Relaxed crystal structures

B4O3N2 (Fdd2), relaxed in r2SCAN:
{"group": "Fdd2", "cell": {"a": 24.809, "b": 3.712, "c": 7.803}, "sites": [["O", "8a", 0, 0, 0], ["B", "16b", 0.0495, 0.9486, 0.9307], ["O", "16b", 0.0533, 0.7891, 0.7727], ["N", "16b", 0.0987, 0.0421, 0.0215], ["B", "16b", 0.1003, 0.2098, 0.1895]]}

B5O3N3 (Ama2), relaxed in r2SCAN:
{"group": "Ama2", "cell": {"a": 14.856, "b": 3.733, "c": 7.799}, "sites": [["O", "4a", 0, 0, 0], ["B", "8c", 0.0824, 0.9468, 0.9298], ["O", "8c", 0.0875, 0.7873, 0.7716], ["N", "8c", 0.1648, 0.0401, 0.0206], ["B", "8c", 0.1657, 0.2076, 0.1881], ["B", "4b", 0.25, 0.9586, 0.938], ["N", "4b", 0.25, 0.2908, 0.2703]]}

B6O3N4 (Fdd2), relaxed in r2SCAN:
{"group": "Fdd2", "cell": {"a": 34.763, "b": 3.743, "c": 7.798}, "sites": [["O", "8a", 0, 0, 0], ["B", "16b", 0.0353, 0.9484, 0.9302], ["O", "16b", 0.0377, 0.7888, 0.7722], ["N", "16b", 0.0704, 0.0428, 0.0209], ["B", "16b", 0.0712, 0.2101, 0.1884], ["B", "16b", 0.1067, 0.9617, 0.9378], ["N", "16b", 0.1073, 0.2943, 0.2706]]}

B5O3N3 (Pmmn), relaxed in r2SCAN:
{"group": "Pmmn", "origin": 2, "cell": {"a": 7.47, "b": 6.501, "c": 4.325}, "sites": [["O", "2a", 0.25, 0.25, 0.0446], ["B", "4f", 0.4163, 0.25, 0.9105], ["O", "4f", 0.4281, 0.25, 0.5948], ["N", "4f", 0.58, 0.25, 0.0938], ["B", "4f", 0.5835, 0.25, 0.4289], ["B", "2b", 0.75, 0.25, 0.9278], ["N", "2b", 0.75, 0.25, 0.5935]]}

B5O3N3 (Cc), relaxed in r2SCAN:
{"group": "Cc", "cell": {"a": 3.73, "b": 29.787, "c": 4.322, "beta": 115.54}, "sites": [["O", "4a", 0, 0.1041, 0], ["B", "4a", 0.9821, 0.0629, 0.8617], ["O", "4a", 0.9831, 0.0597, 0.5455], ["N", "4a", 0.9796, 0.0219, 0.0434], ["B", "4a", 0.9797, 0.0206, 0.3793], ["B", "4a", 0.8789, 0.1453, 0.86], ["O", "4a", 0.5614, 0.1482, 0.5439], ["N", "4a", 0.0643, 0.1863, 0.0413], ["B", "4a", 0.3991, 0.1872, 0.3762], ["B", "4a", 0.9002, 0.2286, 0.8749], ["N", "4a", 0.5657, 0.2294, 0.5405]]}
